Relaxed crystal structures

Ca3RuCu2 (P63/mcm), relaxed in r2SCAN:
{"group": "P6_3/mcm", "cell": {"a": 8.509, "c": 4.646}, "sites": [["Ca", "6g", 0.3285, 0, 0.25], ["Ru", "2a", 0, 0, 0.25], ["Cu", "4d", "1/3", "2/3", 0]]}

Ca3RuCu2 (Cmcm), relaxed in r2SCAN:
{"group": "Cmcm", "cell": {"a": 4.328, "b": 10.56, "c": 12.221}, "sites": [["Ca", "4c", 0, 0.145, 0.25], ["Ca", "8f", 0, 0.1407, 0.5955], ["Ru", "4c", 0, 0.4562, 0.25], ["Cu", "8f", 0, 0.437, 0.5781]]}

Ca3RuCu2 (Cmcm), relaxed in r2SCAN:
{"group": "Cmcm", "cell": {"a": 12.781, "b": 10.674, "c": 4.192}, "sites": [["Ca", "4c", 0, 0.1508, 0.25], ["Ca", "8g", 0.3298, 0.1391, 0.25], ["Ru", "4c", 0, 0.4524, 0.25], ["Cu", "8g", 0.3399, 0.4433, 0.25]]}

Ca3RuCu2 (Pmmm), relaxed in r2SCAN:
{"group": "Pmmm", "cell": {"a": 4.358, "b": 32.141, "c": 4.16}, "sites": [["Ca", "1a", 0, 0, 0], ["Ru", "2p", 0.5, 0.0383, 0.5], ["Ru", "2o", 0.5, 0.0705, 0], ["Ca", "2n", 0, 0.0991, 0.5], ["Ca", "2o", 0.5, 0.1667, 0], ["Cu", "2n", 0, 0.1988, 0.5], ["Cu", "2m", 0, 0.2355, 0], ["Ca", "2p", 0.5, 0.2627, 0.5], ["Ca", "2m", 0, 0.3341, 0], ["Cu", "2p", 0.5, 0.3621, 0.5], ["Cu", "2o", 0.5, 0.401, 0], ["Ca", "2n", 0, 0.4276, 0.5], ["Ca", "1f", 0.5, 0.5, 0]]}

Ca3RuCu2 (Cmcm), no spin, relaxed in r2SCAN:
{"group": "Cmcm", "cell": {"a": 4.372, "b": 31.516, "c": 4.181}, "sites": [["Ca", "4c", 0, 0.0462, 0.25], ["Ca", "4c", 0, 0.3833, 0.25], ["Ca", "4c", 0, 0.7138, 0.25], ["Ru", "4c", 0, 0.4841, 0.25], ["Cu", "4c", 0, 0.1483, 0.25], ["Cu", "4c", 0, 0.8143, 0.25]]}

Ca3RuCu2 (Pnma), relaxed in r2SCAN:
{"group": "Pnma", "cell": {"a": 7.914, "b": 4.195, "c": 17.2}, "sites": [["Ca", "4c", 0.1797, 0.25, 0.0373], ["Ca", "4c", 0.1921, 0.25, 0.3734], ["Ca", "4c", 0.1646, 0.25, 0.702], ["Ru", "4c", 0.0236, 0.25, 0.5276], ["Cu", "4c", 0.0388, 0.25, 0.201], ["Cu", "4c", 0.0134, 0.25, 0.8639]]}

Ca3RuCu2 (P-1), relaxed in r2SCAN:
{"group": "P-1", "cell": {"a": 5.947, "b": 7.105, "c": 9.327, "alpha": 48.68, "beta": 106.69, "gamma": 101.1}, "sites": [["Ru", "2i", 0.0814, 0.0986, 0.8647], ["Cu", "2i", 0.4138, 0.1154, 0.5218], ["Cu", "2i", 0.7523, 0.1194, 0.1988], ["Ca", "2i", 0.2502, 0.2819, 0.1019], ["Ca", "2i", 0.5862, 0.2818, 0.7777], ["Ca", "2i", 0.9143, 0.294, 0.4406]]}

Ca3RuCu2 (P21/m), relaxed in r2SCAN:
{"group": "P2_1/m", "cell": {"a": 4.437, "b": 4.24, "c": 96.598, "beta": 88.71}, "sites": [["Ru", "2e", 0.4157, 0.25, 0.0068], ["Ru", "2e", 0.0781, 0.75, 0.0068], ["Ru", "2e", 0.9152, 0.25, 0.0213], ["Ru", "2e", 0.5628, 0.75, 0.0215], ["Ru", "2e", 0.4489, 0.25, 0.0366], ["Ru", "2e", 0.0217, 0.75, 0.0363], ["Ca", "2e", 0.9475, 0.25, 0.0557], ["Ca", "2e", 0.4549, 0.75, 0.0613], ["Ca", "2e", 0.9486, 0.25, 0.0937], ["Ca", "2e", 0.4363, 0.75, 0.1184], ["Ca", "2e", 0.9247, 0.25, 0.1421], ["Ca", "2e", 0.4128, 0.75, 0.1662], ["Ca", "2e", 0.9013, 0.25, 0.1895], ["Cu", "2e", 0.3969, 0.75, 0.1984], ["Cu", "2e", 0.3909, 0.25, 0.2106], ["Ca", "2e", 0.8863, 0.75, 0.22], ["Ca", "2e", 0.375, 0.25, 0.2431], ["Cu", "2e", 0.8704, 0.75, 0.2525], ["Cu", "2e", 0.8646, 0.25, 0.2644], ["Ca", "2e", 0.36, 0.75, 0.2737], ["Ca", "2e", 0.8488, 0.25, 0.2967], ["Cu", "2e", 0.3442, 0.75, 0.3061], ["Cu", "2e", 0.3384, 0.25, 0.318], ["Ca", "2e", 0.8338, 0.75, 0.3274], ["Ca", "2e", 0.3226, 0.25, 0.3504], ["Cu", "2e", 0.8181, 0.75, 0.3598], ["Cu", "2e", 0.8123, 0.25, 0.3717], ["Ca", "2e", 0.3077, 0.75, 0.3811], ["Ca", "2e", 0.7965, 0.25, 0.4041], ["Cu", "2e", 0.292, 0.75, 0.4135], ["Cu", "2e", 0.2862, 0.25, 0.4254], ["Ca", "2e", 0.7816, 0.75, 0.4348], ["Ca", "2e", 0.2705, 0.25, 0.4578], ["Cu", "2e", 0.7659, 0.75, 0.4672], ["Cu", "2e", 0.7601, 0.25, 0.4791], ["Ca", "2e", 0.2556, 0.75, 0.4885]]}

Ca3RuCu2 (Pnma), relaxed in r2SCAN:
{"group": "Pnma", "cell": {"a": 15.857, "b": 4.193, "c": 17.197}, "sites": [["Ca", "4c", 0.2175, 0.25, 0.6599], ["Ca", "4c", 0.2138, 0.25, -0.0117], ["Ca", "4c", 0.2109, 0.25, 0.3236], ["Ca", "4c", 0.0347, 0.75, 0.9149], ["Ca", "4c", 0.0333, 0.75, 0.2458], ["Ca", "4c", 0.0378, 0.75, 0.5855], ["Ru", "4c", 0.1401, 0.25, 0.8158], ["Ru", "4c", 0.1158, 0.75, 0.7607], ["Cu", "4c", 0.1379, 0.25, 0.1505], ["Cu", "4c", 0.1131, 0.75, 0.0857], ["Cu", "4c", 0.1375, 0.25, 0.4864], ["Cu", "4c", 0.1088, 0.75, 0.4221]]}

Ca3RuCu2 (P21/m), relaxed in r2SCAN:
{"group": "P2_1/m", "cell": {"a": 12.799, "b": 4.193, "c": 5.732, "beta": 68.33}, "sites": [["Ru", "2e", 0.9826, 0.25, 0.0943], ["Cu", "2e", 0.3204, 0.25, 0.1179], ["Cu", "2e", 0.6426, 0.25, 0.1111], ["Ca", "2e", 0.1198, 0.75, 0.2945], ["Ca", "2e", 0.4527, 0.75, 0.2873], ["Ca", "2e", 0.7839, 0.75, 0.273]]}

Ca3RuCu2 (I41/amd), relaxed in r2SCAN:
{"group": "I4_1/amd", "origin": 1, "cell": {"a": 12.148, "c": 29.163}, "sites": [["Ru", "8e", 0, 0, 0.1069], ["Ru", "16h", 0, 0.3331, 0.1065], ["Cu", "16h", 0.3422, 0, 0.1047], ["Cu", "32i", 0.3418, 0.3331, 0.1045], ["Ca", "8e", 0, 0, 0.4321], ["Ca", "16h", 0, 0.3277, 0.4293], ["Ca", "16h", 0.3332, 0, 0.4324], ["Ca", "32i", 0.3332, 0.3279, 0.4297]]}

Ca3RuCu2 (I41/amd), relaxed in r2SCAN:
{"group": "I4_1/amd", "origin": 1, "cell": {"a": 12.708, "c": 21.189}, "sites": [["Ru", "8e", 0, 0, 0.1471], ["Ru", "16h", 0, 0.333, 0.1487], ["Cu", "16h", 0.3404, 0, 0.1518], ["Cu", "32i", 0.3402, 0.3329, 0.1538], ["Ca", "8e", 0, 0, 0.2976], ["Ca", "16h", 0, 0.3302, 0.3012], ["Ca", "16h", 0.3346, 0, 0.3036], ["Ca", "32i", 0.3344, 0.329, 0.3061]]}

Ca3RuCu2 (P21/m), relaxed in r2SCAN:
{"group": "P2_1/m", "cell": {"a": 8.152, "b": 4.22, "c": 17.629, "beta": 100.21}, "sites": [["Ca", "2e", 0.1263, 0.25, 0.3748], ["Ca", "2e", 0.2312, 0.25, 0.0322], ["Ca", "2e", 0.2912, 0.25, 0.7086], ["Ca", "2e", 0.6678, 0.25, 0.4618], ["Ca", "2e", 0.7383, 0.25, 0.7918], ["Ca", "2e", 0.8518, 0.25, 0.1484], ["Ru", "2e", 0.4584, 0.25, 0.8837], ["Ru", "2e", 0.514, 0.25, 0.1748], ["Cu", "2e", 0.0405, 0.25, 0.5323], ["Cu", "2e", 0.4478, 0.25, 0.3101], ["Cu", "2e", 0.5653, 0.25, 0.0269], ["Cu", "2e", 0.5843, 0.25, 0.6248]]}

CaCu (P21/m), no spin, relaxed in r2SCAN:
{"group": "P2_1/m", "cell": {"a": 8.065, "b": 4.149, "c": 17.935, "beta": 100.75}, "sites": [["Ca", "2e", 0.1215, 0.25, 0.3743], ["Ca", "2e", 0.2188, 0.25, 0.0289], ["Ca", "2e", 0.2952, 0.25, 0.7077], ["Ca", "2e", 0.6666, 0.25, 0.4604], ["Ca", "2e", 0.7359, 0.25, 0.7913], ["Ca", "2e", 0.8579, 0.25, 0.1496], ["Cu", "2e", 0.4489, 0.25, 0.894], ["Cu", "2e", 0.5118, 0.25, 0.176], ["Cu", "2e", 0.0431, 0.25, 0.533], ["Cu", "2e", 0.4461, 0.25, 0.3076], ["Cu", "2e", 0.5632, 0.25, 0.0341], ["Cu", "2e", 0.5878, 0.25, 0.625]]}
